Relaxed structures from a DFT study of these cases:
- an As dangling bond (backed by two Ga and one In) with added H near the interface of Al2O3 on In0.5Ga0.5As(110)
- an As dangling bond (backed by two Ga and one In) near the interface of Al2O3 on In0.5Ga0.5As(110)

They can include metastable forms and reference structures, such as a clean host or a free molecule. Learned potentials proposed many of the starting structures, and made any amorphous part.

A periodic cell (Al60As54Ga30H4In24O90, charge +2), relaxed in r2SCAN:
262
Lattice="11.849 0 0 0 12.4576 0 0.4713 -0.3127 30.4117" pbc="T T T"
As 1.613 4.12 0.144
As 1.605 8.223 0.189
As 7.333 8.281 0.164
As 1.597 12.415 0.319
As 7.808 4.17 0.431
Ga 3.063 6.168 0.485
Ga 9.06 1.926 0.632
Ga 8.88 6.484 0.649
Ga 8.91 10.055 0.709
Ga 2.705 10.287 0.829
As 7.71 12.303 0.795
Ga 2.713 2.078 0.857
H 8.517 12.317 2.077
In 0.185 4.12 2.35
In 0.25 8.213 2.429
In 6.036 8.196 2.446
In 6.093 4.151 2.473
In 0.135 12.339 2.497
As 10.457 2.02 2.641
As 4.424 2.106 2.612
As 4.403 6.152 2.58
As 10.408 6.201 2.559
As 4.38 10.242 2.624
As 10.408 10.23 2.644
In 5.817 12.386 2.674
As 1.66 4.086 4.571
As 7.629 4.071 4.61
Ga 9.004 6.147 4.624
As 1.712 8.19 4.617
As 7.596 8.206 4.582
As 1.698 12.366 4.629
Ga 3.034 2.018 4.679
Ga 8.971 1.978 4.652
Ga 3.095 6.115 4.653
Ga 3.044 10.271 4.704
Ga 8.96 10.272 4.654
As 7.568 12.365 4.663
As 4.406 1.981 6.748
As 10.331 1.962 6.735
In 6.036 4.037 6.7
In 11.928 4.04 6.661
As 4.423 6.108 6.731
As 10.33 6.123 6.716
In 6.026 8.177 6.684
In 11.933 8.19 6.659
As 10.331 10.278 6.711
In 11.943 12.346 6.695
As 4.43 10.268 6.751
In 6.008 12.359 6.764
As 1.671 8.169 8.749
Ga 3.024 1.949 8.809
Ga 8.983 1.935 8.829
As 1.65 4.018 8.774
As 7.613 4.013 8.805
Ga 3.035 6.08 8.771
Ga 8.982 6.085 8.798
As 7.616 8.169 8.777
Ga 3.044 10.234 8.798
Ga 8.977 10.245 8.776
As 1.676 12.322 8.789
As 7.613 12.328 8.831
As 4.419 6.066 10.818
In 11.937 8.146 10.834
As 4.432 10.223 10.848
As 10.328 10.233 10.838
As 4.384 1.932 10.888
As 10.331 1.914 10.928
In 6.012 3.975 10.884
In 11.936 3.986 10.889
As 10.332 6.068 10.883
In 6.019 8.133 10.854
In 5.988 12.325 10.894
In 11.948 12.297 10.884
Ga 8.878 10.222 12.843
Ga 3.094 6.027 12.882
Ga 8.931 6.015 12.934
As 1.721 8.119 12.878
Ga 3.121 10.176 12.935
As 1.747 12.253 12.938
Ga 3.082 1.896 13.005
Ga 8.942 1.885 13.014
As 1.714 3.967 12.956
As 7.555 3.962 13.013
As 7.581 8.106 12.954
As 7.531 12.303 13.005
In 11.817 8.1 14.819
As 10.266 10.188 14.819
In 11.906 12.197 14.928
As 10.456 1.873 15.028
As 4.375 6.041 14.981
As 10.324 5.98 14.968
As 4.458 10.168 15.029
As 4.426 1.907 15.139
In 12.013 3.977 15.076
In 6.022 8.071 15.072
In 6.018 3.962 15.167
In 6.07 12.283 15.256
Ga 2.584 6.316 16.664
Ga 2.744 9.926 16.786
Ga 8.97 10.073 16.908
Ga 2.822 1.96 17.032
As 7.945 3.707 17.046
As 1.685 12.217 16.976
As 7.917 -0.166 17.146
Ga 9.03 5.919 17.076
As 1.077 8.167 17.085
As 7.588 7.957 17.204
As 1.508 4.158 17.32
Ga 9.709 1.746 17.425
H 3.507 9.512 18.194
O 3.571 6.681 18.253
O 10.381 10.019 18.271
H 7.187 3.804 18.352
O 10.875 2.879 18.496
O 3.425 1.492 18.901
O 9.986 5.565 18.867
O 10.48 0.551 18.977
O 5.005 4.144 19.116
Al 11.388 4.506 19.163
Al 11.025 11.395 19.176
Al 2.146 0.172 19.326
Al 3.846 5.4 19.408
Al 3.884 8.024 19.382
Al 7.086 8.51 19.641
O 5.288 9.134 19.562
Al 9.79 9.159 19.733
O 8.098 9.948 19.658
O 0.816 11.236 19.769
O 8.81 7.725 19.873
Al 11.202 1.878 19.998
Al 4.04 2.766 19.977
O 6.318 11.681 19.999
O 2.812 4.181 20.217
O 3.261 11.301 20.191
O 1.135 1.407 20.276
Al 9.015 6.089 20.266
O 2.302 8.405 20.291
O 5.956 2.37 20.413
Al 6.262 4.092 20.382
O 0.696 5.727 20.386
O 4.574 6.676 20.421
Al 4.94 10.688 20.351
O 7.366 5.457 20.509
Al 1.932 10.139 20.532
O 11.323 8.605 20.655
O 10.113 10.817 20.741
Al 6.344 0.752 20.782
O 10.953 3.645 20.774
Al 8.152 11.259 20.767
Al 0.814 7.438 20.867
O 8.085 0.595 21.089
O 6.761 8.014 21.405
Al 1.69 4.672 21.494
Al 5.922 6.424 21.569
O 10.689 1.215 21.675
O 3.571 2.207 21.658
Al 1.885 1.841 21.808
O 5.426 4.607 21.869
O 9.844 5.988 21.876
Al 11.224 10.012 21.967
O 5.25 0.45 22.067
O 5.026 10.245 22.101
Al 9.036 1.465 22.241
O 1.234 10.016 22.15
Al 10.217 4.26 22.267
O 7.789 10.556 22.388
O 1.165 3.26 22.521
O 8.758 3.194 22.617
Al 6.498 9.31 22.563
O 2.649 5.505 22.706
O 0.592 7.119 22.684
O 1.442 0.551 22.962
Al 4.833 2.019 22.997
Al 10.654 7.207 23.003
Al 11.494 0.47 23.063
O 5.196 6.678 23.145
O 10.447 8.937 23.16
Al 4.774 11.651 23.247
Al 4.352 5.097 23.336
O 11.063 11.291 23.294
O 8.962 0.49 23.714
O 11.154 4.446 23.732
Al 1.986 9.714 23.723
O 2.906 8.233 23.832
O 6.463 2.008 23.881
Al 1.982 6.675 23.91
O 4.293 3.472 24.03
Al 7.974 11.444 23.964
Al 7.599 3.348 24.121
O 3.237 10.935 24.139
O 4.103 0.782 24.152
O 6.16 8.796 24.189
O 6.272 11.734 24.191
Al 0.487 3.056 24.31
O 11.199 1.619 24.36
Al 4.545 7.713 24.402
Al 2.364 0.626 24.495
O 10.15 6.777 24.628
Al 10.73 10.084 24.593
O 6.909 4.8 24.652
O 3.63 6.077 24.908
O 0.71 9.729 24.91
O 2.082 2.3 24.96
O 8.877 10.313 24.953
Al 9.527 1.334 25.233
Al 6.007 0.702 25.289
Al 11.254 5.396 25.274
O 8.832 2.971 25.351
O 0.929 6.454 25.389
Al 3.714 2.862 25.578
O 12.105 3.896 25.872
Al 6.572 8.567 25.907
O 2.076 -0.145 26.042
O 7.734 0.508 25.958
Al 3.346 11.078 25.976
O 7.541 7.066 26.067
O 4.836 8.239 26.125
Al 9.291 7.09 26.16
O 5.021 1.857 26.341
Al 6.861 5.37 26.286
O 4.95 11.539 26.315
O 10.786 10.372 26.368
Al 3.801 5.672 26.647
O 3.009 4.05 26.743
O 10.216 5.706 26.768
O 2.534 9.767 26.826
Al 0.666 10 26.768
Al 8.998 10.154 26.787
O 10.107 1.472 26.882
O 7.15 9.88 26.93
O 5.391 5.5 27.094
Al 1.2 6.876 27.142
Al 9 3.109 27.156
Al 1.339 3.726 27.266
O 9.463 8.426 27.294
O 2.917 7.022 27.436
O 7.748 4.369 27.479
Al 3.754 8.623 27.515
O 12.164 8.332 27.589
Al 7.932 0.393 27.727
Al 5.771 10.793 27.703
Al 1.771 0.375 27.81
O 0.957 2.026 27.82
O 0.76 5.331 27.958
O 0.507 11.516 27.96
O 9.092 11.522 27.983
Al 4.964 1.269 28.094
O 6.294 -0.062 28.307
O 3.396 0.607 28.279
Al 11.1 1.91 28.251
O 8.048 2.047 28.264
O 10.415 3.56 28.325
Al 10.873 5.261 28.356
O 4.747 9.64 28.489
Al 10.68 8.301 28.627
Al 6.952 3.378 28.838
Al 10.736 11.53 28.793
O 5.43 2.637 29.025
O 10.514 6.652 29.365
O 10.699 0.763 29.515
O 10.585 9.859 29.503
H 4.608 5.874 29.756

A periodic cell (Al60As54Ga30H4In24O90, charge +1, net moment 1 μB), relaxed in r2SCAN:
262
Lattice="11.849 0 0 0 12.4576 0 0.4713 -0.3127 30.4117" pbc="T T T"
As 1.624 4.113 0.14
As 1.604 8.222 0.182
As 7.344 8.277 0.17
As 1.603 12.415 0.317
As 7.814 4.167 0.44
Ga 3.067 6.176 0.483
Ga 9.062 1.925 0.652
Ga 8.886 6.481 0.668
Ga 8.915 10.054 0.721
Ga 2.706 10.283 0.834
As 7.711 12.3 0.795
Ga 2.72 2.075 0.868
H 8.511 12.313 2.082
In 0.193 4.11 2.353
In 0.253 8.205 2.433
In 6.092 4.142 2.489
In 6.035 8.188 2.454
In 0.138 12.334 2.502
As 10.462 2.011 2.649
As 4.428 2.093 2.618
As 4.409 6.139 2.576
As 10.418 6.186 2.566
As 4.38 10.23 2.623
As 10.417 10.22 2.646
In 5.816 12.374 2.685
As 1.664 4.072 4.575
As 7.633 4.056 4.62
Ga 9.004 6.138 4.633
As 1.718 8.174 4.617
As 7.599 8.19 4.585
As 1.701 12.351 4.631
Ga 3.034 2.008 4.688
Ga 8.97 1.969 4.663
Ga 3.098 6.106 4.654
Ga 3.043 10.262 4.707
Ga 8.96 10.262 4.655
As 7.572 12.351 4.668
As 10.332 1.941 6.743
In 6.033 4.021 6.71
In 11.925 4.023 6.664
As 4.424 6.084 6.732
As 10.333 6.099 6.721
In 6.02 8.162 6.686
In 11.928 8.174 6.657
As 10.334 10.257 6.707
In 11.938 12.332 6.695
As 4.407 1.96 6.755
As 4.429 10.248 6.751
In 6.007 12.341 6.769
As 1.667 8.154 8.75
Ga 3.016 1.94 8.81
Ga 8.978 1.924 8.832
As 1.644 4.003 8.782
As 7.617 3.993 8.812
Ga 3.026 6.072 8.767
Ga 8.974 6.076 8.797
As 7.615 8.152 8.777
Ga 3.035 10.227 8.793
Ga 8.972 10.235 8.768
As 1.671 12.308 8.793
As 7.611 12.312 8.841
As 4.42 6.038 10.808
In 6.007 8.116 10.846
In 11.922 8.133 10.826
As 4.426 10.198 10.847
As 10.317 10.217 10.837
As 4.38 1.908 10.892
As 10.315 1.897 10.948
In 6.003 3.957 10.88
In 11.922 3.971 10.89
As 10.323 6.049 10.887
In 5.978 12.305 10.892
In 11.935 12.287 10.879
Ga 8.863 10.224 12.83
Ga 3.09 6.022 12.863
Ga 8.917 6.011 12.932
As 1.718 8.095 12.869
Ga 3.099 10.165 12.917
As 1.737 12.24 12.939
Ga 3.063 1.892 12.993
Ga 8.916 1.881 13.021
As 1.704 3.961 12.961
As 7.542 3.953 13.02
As 7.573 8.099 12.952
As 7.507 12.292 13.027
In 11.819 8.079 14.802
As 10.273 10.156 14.796
In 11.89 12.192 14.91
As 4.366 6.029 14.979
As 10.316 5.959 14.967
As 4.419 10.135 15.033
As 4.398 1.901 15.146
As 10.433 1.862 15.052
In 12.01 3.962 15.076
In 6.012 8.059 15.065
In 6 3.951 15.166
In 6.002 12.257 15.23
Ga 2.578 6.327 16.656
Ga 2.707 9.92 16.79
Ga 8.987 10.052 16.869
Ga 2.799 1.962 17.032
As 1.648 12.216 16.992
As 7.933 3.703 17.068
Ga 9.029 5.915 17.071
As 1.05 8.152 17.091
As 7.912 12.276 17.096
As 7.585 7.951 17.205
As 1.505 4.167 17.326
Ga 9.714 1.785 17.434
O 3.572 6.691 18.247
H 3.479 9.507 18.205
O 10.381 10.034 18.263
H 7.198 3.809 18.388
O 10.886 2.894 18.508
O 3.423 1.498 18.906
O 9.987 5.572 18.877
O 10.466 0.568 18.983
O 4.998 4.152 19.115
Al 11.398 4.522 19.166
Al 11.031 11.413 19.156
Al 2.146 0.182 19.327
Al 3.839 5.41 19.401
Al 3.883 8.038 19.37
Al 7.088 8.521 19.631
O 5.289 9.146 19.556
O 8.096 9.963 19.647
Al 9.793 9.175 19.722
O 0.81 11.246 19.786
O 8.816 7.742 19.884
Al 11.206 1.891 20.003
Al 4.037 2.776 19.975
O 6.316 11.698 19.984
O 2.81 4.189 20.221
O 3.261 11.31 20.192
O 1.136 1.416 20.283
Al 9.015 6.103 20.267
O 2.304 8.412 20.294
Al 4.943 10.7 20.342
O 5.959 2.381 20.411
Al 6.262 4.103 20.373
O 0.698 5.739 20.39
O 4.57 6.686 20.416
O 7.364 5.472 20.511
Al 1.934 10.146 20.531
O 11.329 8.619 20.65
O 10.112 10.827 20.735
Al 6.347 0.762 20.777
O 10.965 3.658 20.784
Al 8.165 11.267 20.764
Al 0.817 7.45 20.865
O 8.087 0.603 21.089
O 6.758 8.025 21.398
Al 1.688 4.68 21.497
Al 5.921 6.435 21.56
O 10.692 1.225 21.678
O 3.576 2.215 21.66
Al 1.89 1.85 21.812
O 5.425 4.615 21.863
O 9.845 5.997 21.881
Al 11.229 10.023 21.957
O 5.257 0.46 22.066
O 5.031 10.258 22.095
Al 9.039 1.472 22.24
O 1.24 10.022 22.151
Al 10.22 4.27 22.271
O 7.793 10.564 22.383
O 1.171 3.267 22.529
O 8.762 3.202 22.617
Al 6.5 9.319 22.556
O 2.65 5.513 22.707
O 0.595 7.128 22.684
O 1.447 0.558 22.965
Al 4.838 2.027 22.997
Al 10.659 7.217 23.004
Al 11.499 0.478 23.063
O 5.201 6.684 23.142
O 10.451 8.946 23.152
Al 4.778 11.66 23.244
Al 4.353 5.103 23.33
O 11.067 11.299 23.288
O 8.966 0.496 23.712
O 11.157 4.452 23.738
Al 1.993 9.721 23.722
O 2.912 8.24 23.83
O 6.468 2.014 23.881
Al 1.986 6.683 23.912
O 4.299 3.481 24.031
Al 7.98 11.449 23.959
O 4.107 0.787 24.148
Al 7.605 3.353 24.121
O 3.244 10.941 24.139
O 6.165 8.803 24.183
O 6.278 11.741 24.185
Al 0.493 3.062 24.316
O 11.204 1.625 24.363
Al 4.551 7.718 24.4
Al 2.368 0.632 24.498
O 10.161 6.789 24.63
Al 10.736 10.089 24.586
O 6.923 4.808 24.65
O 3.633 6.084 24.906
O 0.715 9.734 24.906
O 8.881 10.318 24.947
O 2.09 2.306 24.96
Al 9.529 1.337 25.235
Al 6.013 0.704 25.29
Al 11.263 5.403 25.278
O 8.838 2.975 25.351
O 0.936 6.462 25.392
Al 3.72 2.869 25.579
O 12.117 3.903 25.876
Al 6.579 8.573 25.902
O 2.079 -0.141 26.043
O 7.742 0.512 25.956
Al 3.353 11.087 25.978
O 7.549 7.074 26.064
O 4.843 8.245 26.121
Al 9.3 7.098 26.163
O 5.028 1.864 26.336
Al 6.872 5.377 26.285
O 4.96 11.546 26.306
O 10.791 10.378 26.357
Al 3.805 5.677 26.644
O 3.014 4.056 26.744
O 10.221 5.71 26.768
O 2.541 9.772 26.822
Al 0.669 10.005 26.765
Al 9.007 10.16 26.783
O 10.113 1.477 26.882
O 7.158 9.887 26.923
O 5.397 5.508 27.082
Al 1.206 6.883 27.147
Al 9.008 3.116 27.157
Al 1.346 3.73 27.279
O 9.47 8.434 27.294
O 2.923 7.029 27.432
O 7.757 4.376 27.479
Al 3.76 8.629 27.513
O 12.166 8.339 27.584
Al 7.943 0.399 27.727
Al 5.781 10.801 27.696
Al 1.776 0.373 27.823
O 0.962 2.025 27.819
O 0.765 5.339 27.959
O 0.509 11.515 27.957
O 9.101 11.526 27.979
Al 4.973 1.277 28.091
O 6.303 -0.055 28.3
O 3.409 0.605 28.265
Al 11.105 1.912 28.255
O 8.055 2.053 28.26
O 10.424 3.564 28.321
Al 10.878 5.268 28.36
O 4.757 9.648 28.477
Al 10.686 8.306 28.633
Al 6.965 3.384 28.846
Al 10.742 11.533 28.803
O 5.439 2.647 29.015
O 10.522 6.658 29.362
O 10.706 0.763 29.514
O 10.592 9.862 29.503
H 4.607 5.871 29.747

A periodic cell (Al60As54Ga30H4In24O90), relaxed in r2SCAN:
262
Lattice="11.849 0 0 0 12.4576 0 0.4713 -0.3127 30.4117" pbc="T T T"
As 1.642 4.127 0.143
As 1.614 8.236 0.185
As 7.355 8.267 0.174
As 1.621 12.438 0.311
As 7.81 4.15 0.431
Ga 3.082 6.194 0.485
Ga 9.064 1.908 0.65
Ga 8.892 6.46 0.662
Ga 8.932 10.035 0.724
Ga 2.718 10.3 0.825
As 7.719 12.286 0.797
Ga 2.747 2.096 0.868
H 8.524 12.298 2.081
In 0.212 4.132 2.357
In 0.265 8.223 2.44
In 6.106 4.17 2.5
In 6.049 8.214 2.462
In 0.156 12.362 2.499
As 10.473 2.035 2.638
As 4.444 2.122 2.626
As 4.421 6.169 2.581
As 10.427 6.203 2.564
As 10.435 10.245 2.645
As 4.394 10.259 2.612
In 5.832 12.402 2.696
As 1.678 4.121 4.582
As 7.646 4.107 4.63
Ga 9.022 6.187 4.641
As 1.726 8.221 4.626
As 7.618 8.241 4.587
As 1.715 12.401 4.629
Ga 8.987 2.021 4.662
Ga 3.05 2.058 4.699
Ga 3.112 6.156 4.663
Ga 3.057 10.309 4.699
Ga 8.98 10.313 4.661
As 7.589 12.402 4.673
In 0.104 -0.049 6.7
As 10.343 2.017 6.739
In 6.05 4.095 6.732
In 11.944 4.096 6.678
As 4.439 6.159 6.738
As 10.348 6.17 6.731
In 6.038 8.234 6.693
In 11.944 8.244 6.68
As 4.445 10.32 6.734
As 10.351 10.331 6.713
In 6.026 -0.044 6.782
As 4.424 2.033 6.763
As 1.688 -0.053 8.79
Ga 3.041 2.035 8.831
Ga 8.99 2.025 8.836
As 1.665 4.098 8.79
As 7.623 4.093 8.84
Ga 3.046 6.167 8.782
Ga 8.992 6.169 8.819
As 1.679 8.247 8.771
As 7.633 8.245 8.78
Ga 3.051 10.321 8.777
Ga 8.986 10.332 8.78
As 7.623 -0.048 8.851
As 4.426 6.156 10.828
As 4.445 10.315 10.809
As 10.329 10.331 10.845
In 5.999 -0.037 10.921
In 11.938 -0.046 10.873
As 4.403 2.028 10.914
As 10.325 2.026 10.936
In 6.028 4.083 10.939
In 11.945 4.085 10.904
As 10.342 6.164 10.908
In 6.023 8.227 10.853
In 11.937 8.255 10.864
As 1.742 -0.078 12.92
Ga 3.065 6.181 12.875
As 1.706 8.257 12.92
Ga 3.122 10.318 12.878
Ga 8.88 10.339 12.852
As 7.55 -0.03 13.028
Ga 3.092 2.018 13.03
Ga 8.933 2.018 13.021
As 1.723 4.094 12.972
Ga 8.947 6.149 12.974
As 7.576 8.219 12.962
As 7.555 4.096 13.087
In 11.844 -0.13 14.848
In 11.871 8.282 14.946
As 10.236 10.286 14.854
As 4.524 10.404 14.904
As 10.427 2.027 15.038
As 10.352 6.129 15.024
As 4.32 6.186 14.983
In 5.953 8.232 15.045
In 12.005 4.091 15.069
As 4.44 2.028 15.165
In 5.967 4.146 15.236
In 6.198 0.009 15.32
Ga 2.568 6.466 16.701
Ga 2.941 10.276 16.745
H 8.495 3.198 16.808
As 1.582 -0.088 16.929
Ga 8.897 10.273 16.92
Ga 2.792 2.028 17.021
Ga 8.916 6.049 17.027
As 7.541 8.126 17.157
As 1.294 8.463 17.153
As 1.479 4.25 17.335
Ga 9.804 1.478 17.404
As 7.465 4.13 17.434
As 7.798 -0.014 17.462
H 3.872 10.338 18.023
O 3.545 6.652 18.333
O 10.329 9.974 18.27
O 10.756 2.795 18.49
O 3.399 1.451 18.886
O 9.991 5.541 18.856
O 10.567 0.461 18.975
O 4.912 4.077 19.077
Al 11.337 4.424 19.07
Al 11.025 11.295 19.19
Al 2.126 0.139 19.286
Al 3.742 5.291 19.414
Al 3.87 7.855 19.574
Al 7.044 8.44 19.612
O 5.172 9.033 19.576
Al 9.745 9.091 19.715
O 8.062 9.865 19.693
O 0.823 11.168 19.729
O 8.768 7.652 19.849
Al 11.206 1.823 19.987
Al 4.032 2.691 19.98
O 6.281 11.56 20.056
Al 6.292 4.012 20.2
O 2.751 4.063 20.242
Al 9.009 6.022 20.243
O 1.125 1.35 20.279
O 5.928 2.292 20.314
Al 4.872 10.613 20.337
O 3.224 11.3 20.268
O 0.73 5.724 20.408
O 2.311 8.381 20.35
O 7.35 5.409 20.529
O 4.518 6.501 20.513
Al 1.918 10.117 20.555
Al 6.332 0.689 20.711
O 11.015 3.609 20.749
O 11.29 8.545 20.661
O 10.094 10.757 20.744
Al 8.101 11.198 20.759
Al 0.801 7.407 20.896
O 8.066 0.532 21.075
O 6.698 7.935 21.377
Al 1.632 4.606 21.492
Al 5.957 6.278 21.571
O 10.677 1.166 21.664
O 3.576 2.126 21.664
Al 1.889 1.778 21.802
O 5.445 4.454 21.82
O 9.84 5.928 21.866
Al 11.186 9.95 21.967
O 5.305 0.423 22.069
O 4.995 10.188 22.105
Al 9.021 1.398 22.222
Al 10.238 4.201 22.239
O 1.196 9.966 22.157
O 7.771 10.478 22.387
O 1.157 3.181 22.537
Al 6.469 9.239 22.535
O 8.781 3.133 22.597
O 2.619 5.429 22.703
O 0.581 7.089 22.711
Al 11.489 0.413 23.049
O 1.435 0.485 22.955
Al 4.858 1.979 22.978
Al 10.64 7.149 23.001
O 5.219 6.549 23.15
O 10.422 8.878 23.169
Al 4.784 11.617 23.227
Al 4.328 4.996 23.262
O 11.042 11.237 23.293
O 8.948 0.429 23.702
O 11.157 4.389 23.72
Al 1.981 9.656 23.714
O 2.915 8.176 23.806
O 6.48 1.97 23.892
Al 1.981 6.613 23.911
Al 7.97 11.374 23.944
O 4.298 3.413 24.03
O 4.115 0.732 24.136
Al 7.631 3.302 24.097
O 3.215 10.901 24.128
O 6.153 8.71 24.164
O 6.274 11.681 24.195
Al 0.487 2.985 24.306
O 11.193 1.552 24.355
Al 4.548 7.617 24.381
Al 2.374 0.546 24.48
O 6.981 4.764 24.633
O 10.142 6.713 24.626
Al 10.726 10.028 24.592
O 3.599 6.022 24.892
O 0.707 9.668 24.906
O 2.083 2.223 24.956
O 8.874 10.262 24.952
Al 9.522 1.267 25.226
Al 6.032 0.673 25.265
O 8.849 2.912 25.342
Al 11.251 5.333 25.266
O 0.921 6.395 25.39
Al 3.71 2.791 25.568
O 12.105 3.833 25.863
Al 6.565 8.505 25.887
O 2.073 -0.206 26.04
O 7.744 0.467 25.959
Al 3.34 11.016 25.969
O 7.54 7.013 26.071
O 4.833 8.162 26.107
Al 9.29 7.031 26.16
O 5.029 1.798 26.329
Al 6.874 5.309 26.267
O 4.943 11.459 26.308
O 10.785 10.315 26.365
Al 3.793 5.607 26.62
O 3.004 3.984 26.731
O 10.214 5.645 26.765
O 2.534 9.698 26.815
Al 0.666 9.941 26.764
Al 8.996 10.095 26.783
O 10.111 1.409 26.876
O 7.148 9.816 26.914
O 5.387 5.419 27.044
Al 9.005 3.049 27.147
Al 1.198 6.816 27.139
Al 1.337 3.666 27.262
O 9.466 8.369 27.291
O 2.917 6.955 27.429
O 7.751 4.308 27.47
Al 3.757 8.555 27.502
O 12.163 8.274 27.583
Al 7.937 0.338 27.727
Al 5.771 10.729 27.689
Al 1.775 0.315 27.816
O 0.96 1.969 27.819
O 0.757 5.271 27.95
O 0.512 11.452 27.957
O 9.091 11.462 27.977
Al 4.974 1.21 28.08
Al 11.102 1.849 28.246
O 6.298 -0.124 28.293
O 3.408 0.55 28.252
O 8.057 1.991 28.266
O 10.419 3.501 28.316
Al 10.871 5.205 28.356
O 4.755 9.568 28.473
Al 10.681 8.25 28.628
Al 6.964 3.324 28.841
Al 10.739 11.477 28.789
O 5.442 2.577 29.014
O 10.521 6.601 29.357
O 10.707 0.703 29.506
O 10.594 9.81 29.496
H 4.626 5.889 29.752
